Relaxed structures from a DFT study of interstitial Cu at the inversion domain boundary of the type IDB* on (10-10) in ZnO (P63mc)

They can include metastable forms and reference structures, such as a clean host or a free molecule. Learned potentials proposed many of the starting structures, and made any amorphous part.

A guest at one site (CuO144Zn144, charge +1), relaxed in r2SCAN:
289
Lattice="9.7068 0 0 0 10.4233 0 0 0 33.7427" pbc="T T T"
Zn 0.012 5.192 0.841
Zn 3.253 5.186 0.842
Zn 6.488 5.188 0.835
Zn 0.023 10.401 0.844
Zn 3.256 10.397 0.842
Zn 6.505 10.401 0.832
O 0.016 3.216 0.861
O 3.252 3.209 0.866
O 6.499 3.212 0.862
O 0.015 8.424 0.86
O 3.257 8.421 0.86
O 6.491 8.425 0.854
O 1.641 0.598 1.799
O 4.882 0.602 1.775
O 8.114 0.607 1.792
Zn 1.628 2.573 1.766
Zn 4.879 2.578 1.758
Zn 8.114 2.584 1.788
O 1.635 5.814 1.787
O 4.871 5.808 1.793
O 8.1 5.816 1.789
Zn 1.634 7.791 1.761
Zn 4.878 7.784 1.761
Zn 8.104 7.793 1.772
Zn 1.622 5.154 3.624
Zn 4.889 5.167 3.639
Zn 8.086 5.171 3.632
O 1.643 8.423 3.65
Zn 4.923 10.375 3.606
Zn 8.122 10.408 3.641
O 1.629 3.181 3.661
O 4.887 3.19 3.652
O 8.122 3.197 3.678
O 4.878 8.399 3.654
O 8.098 8.43 3.653
Zn 1.648 10.4 3.651
Zn 3.269 2.565 4.516
O 0.012 5.832 4.54
Zn 3.251 7.724 4.503
Zn 0.017 7.806 4.539
O 0.034 0.608 4.611
O 3.301 0.558 4.586
O 6.505 0.587 4.601
Zn 0.03 2.595 4.642
Zn 6.501 2.561 4.58
O 3.245 5.758 4.576
O 6.486 5.801 4.611
Zn 6.497 7.778 4.579
Zn 3.533 10.135 6.345
Zn 9.584 5.366 6.397
O 3.28 8.228 6.435
O 9.681 8.359 6.442
Zn 9.649 10.37 6.441
O 3.197 3.219 6.454
O 6.448 3.192 6.459
O 9.628 3.327 6.479
Zn 6.456 5.167 6.476
Zn 3.235 5.293 6.454
O 6.465 8.431 6.456
Zn 6.527 10.413 6.475
Cu 2.273 1.661 6.849
O 4.903 0.571 7.401
O 8.118 0.603 7.415
Zn 4.853 2.63 7.398
Zn 8.066 2.634 7.4
O 4.843 5.729 7.43
O 8.027 5.828 7.426
Zn 4.919 7.745 7.409
Zn 8.065 7.849 7.408
O 1.653 0.045 7.461
O 1.568 5.538 7.484
Zn 1.619 8.225 7.458
Zn 1.362 3.604 7.776
Zn 4.842 0.642 9.383
Zn 1.6 0.672 9.367
Zn 8.077 0.652 9.396
O 1.56 2.684 9.429
O 4.818 2.673 9.352
O 8.065 2.68 9.365
Zn 4.83 5.832 9.412
Zn 8.065 5.869 9.401
Zn 1.597 5.964 9.444
O 1.608 7.923 9.354
O 4.841 7.866 9.358
O 8.082 7.899 9.365
O 6.458 0.045 10.286
O 3.218 0.067 10.285
O 9.702 0.07 10.295
Zn 3.23 3.278 10.325
Zn 6.441 3.271 10.287
O 3.2 5.257 10.298
O 6.455 5.25 10.3
O 9.689 5.265 10.294
Zn 3.247 8.515 10.294
Zn 6.456 8.488 10.288
Zn 9.68 8.52 10.304
Zn 9.624 3.287 10.378
O 3.222 7.868 12.142
O 6.458 7.864 12.149
O 9.697 7.869 12.149
Zn 3.222 0.676 12.181
Zn 6.457 0.675 12.175
Zn 9.694 0.674 12.192
O 9.68 2.648 12.203
O 3.218 2.651 12.171
O 6.451 2.65 12.151
Zn 3.22 5.893 12.189
Zn 6.454 5.89 12.183
Zn 9.686 5.895 12.191
O 1.607 0.041 13.09
O 4.84 0.04 13.084
O 8.072 0.039 13.087
Zn 1.604 3.281 13.12
Zn 4.841 3.275 13.11
Zn 8.05 3.277 13.125
O 1.6 5.258 13.09
O 4.837 5.253 13.089
O 8.071 5.254 13.091
Zn 1.608 8.488 13.102
Zn 4.842 8.487 13.099
Zn 8.073 8.486 13.1
Zn 1.608 0.665 14.974
Zn 4.843 0.663 14.969
Zn 8.076 0.662 14.972
O 1.607 2.641 14.966
O 4.842 2.64 14.959
O 8.071 2.638 14.97
Zn 1.605 5.877 14.977
Zn 4.841 5.877 14.973
Zn 8.076 5.878 14.977
O 1.608 7.853 14.952
O 4.842 7.853 14.95
O 8.079 7.853 14.952
O 3.226 0.032 15.886
O 6.458 0.031 15.886
O 9.695 0.032 15.885
Zn 3.226 3.267 15.906
Zn 6.454 3.268 15.911
Zn 9.693 3.267 15.905
O 3.224 5.244 15.887
O 6.458 5.245 15.888
O 9.694 5.244 15.887
Zn 3.226 8.479 15.898
Zn 6.46 8.478 15.897
Zn 9.696 8.479 15.897
Zn 3.229 0.658 17.765
Zn 6.463 0.657 17.765
Zn 9.699 0.658 17.764
O 3.229 2.635 17.759
O 6.462 2.634 17.762
O 9.699 2.635 17.759
Zn 3.228 5.87 17.766
Zn 6.463 5.87 17.767
Zn 9.699 5.87 17.766
O 3.229 7.847 17.752
O 6.464 7.847 17.752
O 9.7 7.847 17.752
O 1.61 0.029 18.683
O 4.846 0.028 18.685
O 8.081 0.028 18.684
Zn 1.61 3.264 18.695
Zn 4.845 3.264 18.699
Zn 8.081 3.264 18.696
O 1.61 5.24 18.684
O 4.845 5.241 18.685
O 8.081 5.24 18.685
Zn 1.611 8.475 18.691
Zn 4.846 8.475 18.692
Zn 8.082 8.475 18.691
Zn 1.614 0.657 20.558
Zn 4.85 0.657 20.559
Zn 8.086 0.657 20.558
O 1.615 2.635 20.555
O 4.85 2.634 20.557
O 8.086 2.635 20.556
Zn 1.614 5.869 20.559
Zn 4.85 5.869 20.56
Zn 8.085 5.869 20.559
O 1.615 7.847 20.551
O 4.851 7.847 20.552
O 8.086 7.847 20.551
O 3.232 0.031 21.481
O 6.468 0.031 21.481
O 9.703 0.031 21.48
Zn 3.232 3.269 21.482
Zn 6.468 3.269 21.482
Zn 9.704 3.269 21.482
O 3.232 5.243 21.481
O 6.468 5.243 21.481
O 9.703 5.243 21.481
Zn 3.232 8.481 21.479
Zn 6.468 8.481 21.479
Zn 9.704 8.481 21.479
O 0.001 2.635 23.348
O 3.237 2.635 23.349
O 6.472 2.635 23.349
O 0.001 7.847 23.346
O 3.237 7.847 23.346
O 6.472 7.847 23.346
Zn 0.001 0.656 23.358
Zn 3.236 0.656 23.358
Zn 6.472 0.656 23.358
Zn 0.001 5.868 23.358
Zn 3.236 5.868 23.359
Zn 6.472 5.868 23.359
O 1.618 0.053 24.264
O 4.854 0.054 24.265
O 8.09 0.054 24.265
Zn 1.619 3.237 24.256
Zn 4.854 3.237 24.256
Zn 8.09 3.237 24.256
O 1.618 5.265 24.265
O 4.854 5.265 24.265
O 8.09 5.265 24.265
Zn 1.619 8.449 24.254
Zn 4.854 8.449 24.254
Zn 8.09 8.449 24.254
Zn 1.625 0.023 26.229
Zn 4.86 0.023 26.23
Zn 8.096 0.023 26.229
O 1.626 3.207 26.225
O 4.86 3.207 26.225
O 8.096 3.207 26.225
Zn 1.625 5.235 26.23
Zn 4.86 5.235 26.23
Zn 8.096 5.235 26.23
O 1.625 8.418 26.222
O 4.86 8.418 26.223
O 8.096 8.418 26.223
O 0.007 0.624 27.141
O 3.242 0.624 27.142
O 6.478 0.624 27.142
Zn 0.008 2.603 27.126
Zn 3.243 2.603 27.127
Zn 6.478 2.603 27.126
O 0.007 5.836 27.142
O 3.242 5.836 27.143
O 6.478 5.836 27.142
Zn 0.008 7.815 27.125
Zn 3.243 7.815 27.125
Zn 6.478 7.815 27.125
O 0.012 3.225 29.009
O 3.247 3.224 29.01
O 6.482 3.224 29.009
Zn 0.011 5.198 29.004
Zn 3.246 5.197 29.004
Zn 6.482 5.198 29.004
O 0.012 8.436 29.007
O 3.246 8.436 29.008
O 6.482 8.436 29.007
Zn 0.013 10.409 29.003
Zn 3.247 10.409 29.004
Zn 6.482 10.41 29.004
O 1.629 0.619 29.937
O 4.864 0.619 29.936
O 8.102 0.619 29.934
Zn 1.629 2.596 29.927
Zn 4.865 2.596 29.928
Zn 8.101 2.596 29.924
O 1.629 5.83 29.937
O 4.864 5.83 29.936
O 8.1 5.831 29.934
Zn 1.629 7.807 29.925
Zn 4.865 7.808 29.924
Zn 8.101 7.808 29.922
O 1.633 3.221 31.808
O 4.869 3.22 31.809
O 8.106 3.222 31.803
Zn 1.632 5.197 31.792
Zn 4.867 5.196 31.789
Zn 8.104 5.198 31.789
O 1.633 8.433 31.806
O 4.868 8.433 31.803
O 8.105 8.434 31.802
Zn 1.634 10.409 31.792
Zn 4.869 10.41 31.791
Zn 8.109 10.41 31.788
O 0.017 0.613 32.737
O 3.251 0.612 32.736
O 6.49 0.614 32.728
Zn 0.014 2.59 32.721
Zn 3.25 2.589 32.722
Zn 6.491 2.591 32.72
O 0.013 5.826 32.734
O 3.251 5.823 32.735
O 6.485 5.825 32.731
Zn 0.014 7.802 32.718
Zn 3.252 7.8 32.717
Zn 6.487 7.801 32.713

A guest at one site (CuO144Zn144, charge +1), relaxed in r2SCAN:
289
Lattice="9.7068 0 0 0 10.4233 0 0 0 33.7427" pbc="T T T"
Zn 0 0.016 0.884
Zn 3.234 0.014 0.887
Zn 6.473 0.014 0.887
O 3.238 3.25 0.894
O 6.469 3.25 0.894
O 0 3.251 0.891
Zn 0 5.228 0.895
Zn 3.237 5.228 0.899
Zn 6.47 5.228 0.899
O 0 8.462 0.876
O 3.235 8.461 0.877
O 6.472 8.461 0.877
O 1.617 0.641 1.807
O 4.853 0.639 1.806
O 8.09 0.641 1.807
Zn 1.618 2.618 1.828
Zn 4.854 2.615 1.834
Zn 8.089 2.618 1.828
O 1.617 5.854 1.814
O 4.853 5.854 1.818
O 8.09 5.854 1.814
Zn 1.617 7.831 1.819
Zn 4.854 7.831 1.819
Zn 8.09 7.831 1.819
Zn 1.617 0.005 3.684
Zn 4.853 0.005 3.684
Zn 8.089 0.005 3.684
O 1.618 3.24 3.688
O 4.853 3.239 3.691
O 8.089 3.24 3.688
Zn 1.618 5.218 3.69
Zn 4.853 5.218 3.692
Zn 8.089 5.218 3.69
O 1.618 8.451 3.68
O 4.853 8.451 3.68
O 8.089 8.451 3.68
O 0 0.628 4.607
O 3.235 0.627 4.607
O 6.471 0.627 4.607
Zn 0 2.602 4.615
Zn 3.235 2.601 4.617
Zn 6.472 2.601 4.617
O 0 5.841 4.612
O 3.235 5.841 4.612
O 6.472 5.841 4.612
Zn 0 7.814 4.61
Zn 3.235 7.814 4.61
Zn 6.471 7.814 4.61
O 0 3.229 6.482
O 3.235 3.229 6.483
O 6.471 3.229 6.483
Zn 0 5.208 6.489
Zn 3.235 5.208 6.49
Zn 6.471 5.208 6.49
O 0 8.44 6.478
O 3.235 8.44 6.478
O 6.471 8.44 6.478
Zn 0 10.419 6.486
Zn 3.235 10.419 6.486
Zn 6.471 10.419 6.486
O 1.617 0.596 7.392
O 4.853 0.596 7.392
O 8.089 0.596 7.392
Zn 1.617 2.624 7.392
Zn 4.853 2.624 7.392
Zn 8.089 2.624 7.392
O 1.617 5.807 7.396
O 4.853 5.807 7.396
O 8.089 5.807 7.396
Zn 1.618 7.834 7.389
Zn 4.853 7.834 7.389
Zn 8.089 7.834 7.389
Zn 1.617 0.614 9.36
Zn 4.853 0.614 9.36
Zn 8.089 0.614 9.36
O 1.617 2.642 9.36
O 4.853 2.642 9.36
O 8.089 2.642 9.359
Zn 1.617 5.827 9.363
Zn 4.853 5.827 9.363
Zn 8.089 5.827 9.363
O 1.617 7.854 9.356
O 4.853 7.854 9.356
O 8.089 7.854 9.356
O 0 0.009 10.27
O 3.235 0.009 10.269
O 6.471 0.009 10.269
Zn 0 3.242 10.266
Zn 3.235 3.242 10.266
Zn 6.471 3.242 10.266
O 0 5.221 10.274
O 3.235 5.221 10.274
O 6.471 5.221 10.274
Zn 0 8.453 10.263
Zn 3.235 8.453 10.262
Zn 6.471 8.453 10.262
Zn -0.001 0.636 12.137
Zn 3.234 0.636 12.136
Zn 6.471 0.636 12.136
O -0.001 2.609 12.144
O 3.235 2.61 12.145
O 6.471 2.61 12.145
Zn -0.001 5.846 12.142
Zn 3.235 5.846 12.142
Zn 6.471 5.846 12.142
O -0.001 7.82 12.14
O 3.234 7.82 12.14
O 6.471 7.82 12.14
Zn 1.617 3.232 13.068
Zn 4.853 3.232 13.068
Zn 8.089 3.232 13.068
O 1.617 5.209 13.072
O 4.853 5.21 13.072
O 8.089 5.209 13.072
Zn 1.617 8.443 13.062
Zn 4.853 8.443 13.06
Zn 8.089 8.443 13.062
O 1.617 10.421 13.064
O 4.853 10.421 13.061
O 8.088 10.421 13.064
Zn 1.617 0.619 14.924
Zn 4.853 0.621 14.918
Zn 8.088 0.619 14.924
O 1.616 2.596 14.945
O 4.853 2.598 14.946
O 8.089 2.596 14.945
Zn 1.616 5.83 14.933
Zn 4.853 5.829 14.933
Zn 8.089 5.83 14.933
O 1.617 7.806 14.937
O 4.853 7.806 14.934
O 8.089 7.806 14.937
Zn -0.001 3.22 15.868
Zn 3.233 3.223 15.865
Zn 6.472 3.223 15.865
O -0.001 5.198 15.876
O 3.234 5.199 15.874
O 6.471 5.199 15.874
Zn -0.001 8.432 15.857
Zn 3.236 8.432 15.853
Zn 6.469 8.432 15.853
O -0.001 10.409 15.86
O 3.237 10.41 15.858
O 6.468 10.41 15.858
Zn -0.001 0.609 17.714
Zn 3.243 0.615 17.708
Zn 6.462 0.615 17.708
O 3.23 2.592 17.749
O 6.475 2.592 17.749
Zn -0.001 5.822 17.731
Zn 3.233 5.822 17.73
Zn 6.472 5.822 17.73
O -0.001 7.799 17.738
O 3.238 7.799 17.731
O 6.467 7.799 17.731
O -0.001 2.586 17.751
Zn 1.622 8.425 18.645
Zn 4.853 8.431 18.649
Zn 8.083 8.425 18.645
O 1.625 10.403 18.643
O 8.081 10.403 18.644
Zn 1.613 3.217 18.669
Zn 4.852 3.223 18.656
Zn 8.092 3.217 18.669
O 1.615 5.191 18.68
O 4.853 5.198 18.677
O 8.09 5.191 18.68
O 4.853 10.41 18.665
Zn 1.649 0.619 20.482
Zn 4.853 0.613 20.519
Zn 8.057 0.619 20.482
O 4.852 2.592 20.539
Zn 1.619 5.807 20.536
Zn 4.853 5.835 20.527
Zn 8.087 5.807 20.536
O 1.632 7.785 20.527
O 4.853 7.811 20.533
O 8.074 7.785 20.527
O 1.609 2.593 20.569
O 8.096 2.593 20.569
Zn -0.001 8.391 21.399
Zn 3.237 8.444 21.446
Zn 6.468 8.445 21.446
O 0 10.377 21.351
Zn 3.245 3.234 21.452
Zn 6.46 3.233 21.451
Zn 9.706 3.202 21.493
O -0.001 5.172 21.5
O 3.24 5.204 21.483
O 6.466 5.204 21.483
O 3.234 10.421 21.467
O 6.472 10.421 21.468
Zn 0.001 0.416 23.182
Zn 3.235 0.628 23.33
Zn 6.473 0.628 23.331
O 3.237 2.611 23.342
O 6.468 2.611 23.342
Zn 0 5.859 23.337
Zn 3.262 5.852 23.336
Zn 6.443 5.854 23.336
O 0 7.836 23.313
O 3.252 7.824 23.331
O 6.455 7.825 23.331
O 9.705 2.538 23.46
Zn 1.69 3.31 24.249
Zn 8.013 3.313 24.247
Zn 1.63 8.372 24.243
Zn 8.077 8.371 24.243
Zn 4.853 8.452 24.249
O 1.618 10.405 24.232
O 8.09 10.405 24.233
O 4.854 0.058 24.263
Zn 4.852 3.203 24.264
O 4.853 5.229 24.277
O 1.623 5.294 24.276
O 8.083 5.296 24.276
Cu 9.698 1.618 25.247
Zn 4.853 0.033 26.231
O 4.854 3.178 26.231
Zn 4.853 5.207 26.246
O 1.623 8.365 26.219
O 4.853 8.43 26.217
O 8.083 8.363 26.219
Zn 1.69 10.35 26.245
Zn 8.014 10.346 26.247
O 1.618 3.254 26.262
O 8.09 3.254 26.261
Zn 1.63 5.287 26.251
Zn 8.077 5.287 26.252
O 9.706 0.697 27.035
O 3.237 0.625 27.152
O 6.468 0.625 27.153
Zn 3.235 2.607 27.164
Zn 6.473 2.608 27.164
O 0 5.823 27.182
O 3.252 5.835 27.163
O 6.455 5.834 27.164
Zn 0 7.801 27.157
Zn 3.262 7.807 27.158
Zn 6.443 7.806 27.159
Zn 0.001 2.819 27.312
Zn 0 0.034 29.002
Zn 3.246 0.003 29.043
Zn 6.461 0.003 29.044
O 3.235 3.239 29.027
O 6.472 3.238 29.027
Zn 3.238 5.215 29.049
Zn 6.469 5.215 29.049
O 0 8.487 28.995
O 3.24 8.455 29.012
O 6.467 8.455 29.012
O 0 3.282 29.143
Zn 0 5.268 29.095
O 1.61 0.643 29.926
O 8.097 0.643 29.926
O 4.853 0.644 29.955
Zn 1.649 2.617 30.012
Zn 4.853 2.623 29.976
Zn 8.058 2.617 30.012
O 4.853 5.848 29.961
O 1.632 5.874 29.968
O 8.074 5.874 29.968
Zn 4.853 7.824 29.968
Zn 1.619 7.853 29.959
Zn 8.087 7.852 29.959
Zn 1.614 0.02 31.826
Zn 4.853 0.014 31.839
Zn 8.093 0.019 31.826
O 4.854 3.25 31.829
Zn 1.623 5.235 31.85
Zn 4.853 5.228 31.846
O 1.616 8.469 31.815
O 4.853 8.462 31.818
O 8.091 8.468 31.815
O 1.625 3.257 31.851
O 8.081 3.257 31.851
Zn 8.084 5.235 31.85
O 3.231 0.644 32.746
O 6.476 0.644 32.746
O 0 0.65 32.744
Zn 0 2.628 32.781
Zn 3.244 2.622 32.786
Zn 6.463 2.622 32.786
O 0 5.861 32.757
O 3.239 5.861 32.763
O 6.468 5.861 32.763
Zn 0 7.838 32.764
Zn 3.234 7.837 32.764
Zn 6.473 7.837 32.764

A guest at one site (CuO144Zn144, charge +1), relaxed in r2SCAN:
289
Lattice="9.7068 0 0 0 10.4233 0 0 0 33.7427" pbc="T T T"
Zn 3.248 0.017 0.845
Zn 6.46 0.017 0.845
O 3.254 3.239 0.83
O 6.454 3.239 0.83
Zn 0.001 5.203 0.813
Zn 3.262 5.211 0.804
Zn 6.446 5.211 0.804
O 0.001 8.482 0.836
O 3.256 8.465 0.842
O 6.452 8.465 0.842
Zn 0.001 0.033 0.852
O 0.001 3.227 0.871
Zn 1.647 2.596 1.742
Zn 8.061 2.596 1.742
O 1.628 5.875 1.706
O 8.08 5.875 1.706
Zn 1.624 7.85 1.714
Zn 8.084 7.85 1.714
O 1.624 0.621 1.827
O 4.854 0.641 1.807
O 8.084 0.621 1.827
Zn 4.854 2.617 1.782
O 4.854 5.836 1.81
Zn 4.854 7.82 1.782
O 1.748 3.385 3.56
O 7.961 3.385 3.56
Zn 1.791 5.415 3.558
Zn 7.918 5.415 3.558
O 1.64 8.321 3.644
O 8.068 8.32 3.644
Zn 1.653 10.327 3.647
Zn 8.055 10.327 3.647
Zn 4.854 0.027 3.667
O 4.854 3.2 3.677
Zn 4.854 5.169 3.66
O 4.854 8.471 3.653
Zn 0.001 3.586 4.257
O 3.217 0.601 4.617
O 6.491 0.601 4.616
Zn 3.218 2.575 4.585
Zn 6.491 2.575 4.585
O 0.001 5.68 4.556
Zn 0.001 7.796 4.57
Zn 3.281 7.832 4.616
Zn 6.427 7.832 4.616
O 0.001 0.107 4.688
O 3.296 5.857 4.656
O 6.412 5.857 4.656
Cu 0.001 1.695 5.53
O 3.234 3.183 6.466
O 6.474 3.183 6.466
O 0.001 3.263 6.491
Zn 3.264 5.162 6.503
Zn 6.444 5.162 6.503
Zn 0.001 5.317 6.546
O 0.001 8.149 6.517
O 3.239 8.43 6.488
O 6.469 8.43 6.488
Zn 3.226 10.414 6.505
Zn 6.483 10.414 6.505
Zn 0.001 10.058 6.76
O 1.596 0.535 7.448
O 8.112 0.535 7.449
O 4.854 0.571 7.406
Zn 1.66 2.615 7.447
Zn 4.854 2.593 7.394
Zn 8.048 2.615 7.447
O 1.65 5.718 7.444
O 8.059 5.719 7.444
O 4.854 5.793 7.426
Zn 1.699 7.738 7.435
Zn 8.009 7.738 7.435
Zn 4.854 7.826 7.415
Zn 1.625 0.616 9.434
Zn 4.854 0.612 9.388
Zn 8.083 0.616 9.434
O 1.621 2.642 9.379
O 4.854 2.642 9.352
O 8.087 2.642 9.379
Zn 1.625 5.808 9.433
Zn 4.854 5.834 9.403
Zn 8.083 5.808 9.433
O 1.625 7.837 9.379
O 8.084 7.837 9.379
O 4.854 7.86 9.369
O 0.001 0.001 10.304
O 3.246 0.012 10.305
O 6.462 0.012 10.305
Zn 0.001 3.24 10.309
Zn 3.252 3.243 10.303
Zn 6.456 3.243 10.303
O 0.001 5.216 10.309
O 3.248 5.218 10.31
O 6.46 5.218 10.31
Zn 0.001 8.443 10.295
Zn 3.24 8.456 10.304
Zn 6.468 8.456 10.304
Zn 0.001 0.64 12.191
Zn 3.241 0.646 12.19
Zn 6.467 0.646 12.19
O 0.001 2.614 12.162
O 3.238 2.619 12.16
O 6.47 2.619 12.16
Zn 0.001 5.86 12.195
Zn 3.24 5.859 12.192
Zn 6.468 5.859 12.192
O 0.001 7.832 12.159
O 3.238 7.832 12.163
O 6.471 7.832 12.163
O 1.621 0.012 13.093
O 4.854 0.011 13.099
O 8.087 0.012 13.093
Zn 1.62 3.246 13.102
Zn 4.854 3.247 13.107
Zn 8.088 3.246 13.102
O 1.62 5.222 13.093
O 4.854 5.223 13.1
O 8.088 5.222 13.093
Zn 1.619 8.458 13.102
Zn 4.854 8.458 13.107
Zn 8.089 8.458 13.102
Zn 1.619 0.643 14.972
Zn 4.854 0.643 14.977
Zn 8.089 0.643 14.972
O 1.619 2.619 14.957
O 4.854 2.619 14.961
O 8.089 2.619 14.957
Zn 1.619 5.854 14.972
Zn 4.854 5.855 14.977
Zn 8.089 5.854 14.972
O 1.618 7.83 14.958
O 4.854 7.831 14.962
O 8.09 7.83 14.958
O 0.001 0.014 15.887
O 3.235 0.014 15.89
O 6.473 0.014 15.89
Zn 0.001 3.249 15.896
Zn 3.236 3.249 15.898
Zn 6.472 3.249 15.898
O 0.001 5.225 15.887
O 3.235 5.225 15.89
O 6.473 5.225 15.89
Zn 0.001 8.461 15.896
Zn 3.235 8.461 15.898
Zn 6.473 8.461 15.898
Zn 0.001 0.648 17.761
Zn 3.236 0.648 17.763
Zn 6.472 0.648 17.763
O 0.001 2.625 17.754
O 3.236 2.625 17.756
O 6.472 2.625 17.756
Zn 0.001 5.86 17.76
Zn 3.236 5.86 17.763
Zn 6.472 5.86 17.763
O 0.001 7.836 17.755
O 3.236 7.836 17.756
O 6.472 7.836 17.756
O 1.618 0.022 18.684
O 4.854 0.022 18.684
O 8.09 0.022 18.684
Zn 1.618 3.258 18.687
Zn 4.854 3.258 18.688
Zn 8.09 3.258 18.687
O 1.618 5.234 18.683
O 4.854 5.234 18.684
O 8.09 5.234 18.683
Zn 1.618 8.469 18.688
Zn 4.854 8.469 18.688
Zn 8.09 8.469 18.688
Zn 1.618 0.659 20.553
Zn 4.854 0.659 20.553
Zn 8.09 0.659 20.553
O 1.618 2.636 20.551
O 4.854 2.636 20.552
O 8.09 2.636 20.551
Zn 1.618 5.871 20.552
Zn 4.854 5.871 20.552
Zn 8.09 5.871 20.552
O 1.618 7.848 20.552
O 4.854 7.848 20.552
O 8.09 7.848 20.552
O 0.001 0.036 21.478
O 3.236 0.036 21.478
O 6.472 0.036 21.478
Zn 0.001 3.275 21.472
Zn 3.236 3.275 21.472
Zn 6.472 3.275 21.472
O 0.001 5.248 21.476
O 3.236 5.248 21.477
O 6.472 5.248 21.477
Zn 0.001 8.487 21.473
Zn 3.236 8.487 21.473
Zn 6.472 8.487 21.473
Zn 0.001 0.669 23.349
Zn 3.236 0.669 23.35
Zn 6.472 0.669 23.35
O 0.001 2.647 23.343
O 3.236 2.647 23.344
O 6.472 2.647 23.344
Zn 0.001 5.882 23.347
Zn 3.236 5.882 23.348
Zn 6.472 5.882 23.348
O 0.001 7.86 23.344
O 3.236 7.86 23.345
O 6.472 7.86 23.345
Zn 1.618 3.254 24.245
Zn 4.854 3.254 24.245
Zn 8.09 3.254 24.245
Zn 1.618 8.467 24.247
Zn 4.854 8.467 24.247
Zn 8.09 8.467 24.247
O 1.618 0.07 24.26
O 4.854 0.07 24.26
O 8.09 0.07 24.26
O 1.618 5.28 24.255
O 4.854 5.28 24.255
O 8.09 5.28 24.255
Zn 1.617 0.044 26.222
Zn 4.854 0.044 26.222
Zn 8.091 0.044 26.222
O 1.617 3.228 26.216
O 4.854 3.228 26.217
O 8.091 3.228 26.216
Zn 1.617 5.257 26.216
Zn 4.854 5.257 26.216
Zn 8.091 5.257 26.216
O 1.617 8.441 26.218
O 4.854 8.441 26.218
O 8.091 8.441 26.218
O 0.001 0.646 27.139
O 3.236 0.646 27.136
O 6.472 0.646 27.136
Zn 0.001 2.625 27.116
Zn 3.235 2.625 27.112
Zn 6.473 2.625 27.112
O 0.001 5.859 27.132
O 3.235 5.859 27.127
O 6.473 5.859 27.127
Zn 0.001 7.837 27.118
Zn 3.235 7.837 27.114
Zn 6.473 7.837 27.114
Zn 0.001 0.012 28.999
Zn 3.234 0.012 28.997
Zn 6.474 0.012 28.997
O 0.001 3.249 29.001
O 3.232 3.249 28.997
O 6.476 3.249 28.997
Zn 0.001 5.223 28.991
Zn 3.233 5.222 28.984
Zn 6.475 5.222 28.984
O 0.001 8.462 29.002
O 3.234 8.463 28.997
O 6.474 8.463 28.997
O 1.618 0.645 29.936
O 4.854 0.644 29.929
O 8.09 0.645 29.936
Zn 1.617 2.622 29.915
Zn 4.854 2.619 29.899
Zn 8.091 2.622 29.915
O 1.619 5.857 29.922
O 4.854 5.859 29.908
O 8.089 5.857 29.922
Zn 1.619 7.834 29.914
Zn 4.854 7.835 29.905
Zn 8.089 7.834 29.914
Zn 1.616 0.014 31.79
Zn 4.854 0.015 31.783
Zn 8.092 0.014 31.79
O 4.854 3.25 31.777
O 1.617 3.251 31.798
O 8.091 3.251 31.798
Zn 1.622 5.228 31.774
Zn 4.854 5.224 31.755
Zn 8.086 5.228 31.774
O 1.62 8.462 31.796
O 4.854 8.465 31.784
O 8.088 8.462 31.796
O 0.001 0.648 32.741
O 3.236 0.64 32.735
O 6.472 0.64 32.735
Zn 0.001 2.624 32.71
Zn 3.243 2.615 32.693
Zn 6.465 2.615 32.693
O 0.001 5.852 32.713
O 3.245 5.858 32.708
O 6.463 5.858 32.708
Zn 0.001 7.829 32.7
Zn 3.243 7.835 32.702
Zn 6.465 7.835 32.702
